Relaxed structures: P63/mmc MoS2(0001) on Fm-3m GeTe(111)

7 cells of MoS2(0001) on 4 of GeTe(111), with [41-50] along [01-1]; the film is strained by +0.1% and +0.1% in the plane and +0.5% along its normal. The learned potential PET-MAD placed the film on the substrate, for up to three pairs of terminations. DFT then relaxed up to 6 Å on each side of the interface, with the rest of the substrate held and the rest of the film rigid, and the same atoms of each slab alone.

The strained slab of P63/mmc MoS2(0001) alone (28 Mo and 56 S atoms), relaxed in r2SCAN+rVV10:
84
Lattice="4.2036 7.2808 0 -8.4071 0 0 0 0 35.84" pbc="T T F"
S -4.874 0.482 7.091
S -1.872 1.521 7.091
S 1.131 2.561 7.091
S -4.273 3.602 7.09
S -1.271 4.642 7.09
S 1.731 5.682 7.09
S -3.672 6.723 7.09
Mo -3.073 0.134 8.646
Mo -0.071 1.174 8.646
Mo -5.475 2.215 8.646
Mo -2.472 3.255 8.645
Mo 0.53 4.295 8.645
Mo -4.874 5.335 8.645
Mo -1.872 6.375 8.646
S -4.875 0.484 10.2
S -1.873 1.523 10.2
S 1.13 2.563 10.199
S -4.274 3.604 10.2
S -1.271 4.644 10.199
S 1.731 5.683 10.2
S -3.674 6.724 10.2
S -3.074 0.135 13.248
S -0.071 1.175 13.248
S -5.476 2.215 13.248
S -2.473 3.255 13.248
S 0.529 4.295 13.248
S -4.875 5.335 13.248
S -1.873 6.375 13.248
Mo -4.875 0.481 14.804
Mo -1.872 1.521 14.804
Mo 1.13 2.561 14.804
Mo -4.274 3.601 14.804
Mo -1.272 4.641 14.804
Mo 1.731 5.681 14.804
Mo -3.674 6.721 14.804
S -3.073 0.133 16.36
S -0.071 1.174 16.36
S -5.475 2.214 16.36
S -2.473 3.254 16.36
S 0.53 4.294 16.36
S -4.875 5.334 16.36
S -1.872 6.374 16.36
S -4.875 0.479 19.48
S -1.872 1.519 19.48
S 1.131 2.559 19.48
S -4.274 3.599 19.48
S -1.271 4.639 19.48
S 1.731 5.679 19.48
S -3.673 6.719 19.48
Mo -3.073 0.132 21.035
Mo -0.071 1.173 21.035
Mo -5.475 2.213 21.035
Mo -2.473 3.253 21.035
Mo 0.53 4.293 21.035
Mo -4.875 5.333 21.035
Mo -1.872 6.373 21.035
S -4.874 0.48 22.59
S -1.872 1.52 22.59
S 1.131 2.56 22.59
S -4.274 3.6 22.59
S -1.271 4.64 22.59
S 1.731 5.68 22.59
S -3.673 6.72 22.59
S -3.074 0.135 25.64
S -0.072 1.175 25.64
S -5.476 2.216 25.64
S -2.474 3.256 25.64
S 0.529 4.296 25.64
S -4.876 5.336 25.64
S -1.873 6.376 25.64
Mo -4.874 0.481 27.195
Mo -1.871 1.521 27.195
Mo 1.132 2.561 27.195
Mo -4.273 3.601 27.195
Mo -1.27 4.641 27.195
Mo 1.732 5.681 27.195
Mo -3.673 6.721 27.195
S -3.072 0.135 28.75
S -0.07 1.175 28.75
S -5.474 2.215 28.75
S -2.472 3.255 28.75
S 0.531 4.295 28.75
S -4.874 5.335 28.75
S -1.871 6.376 28.75
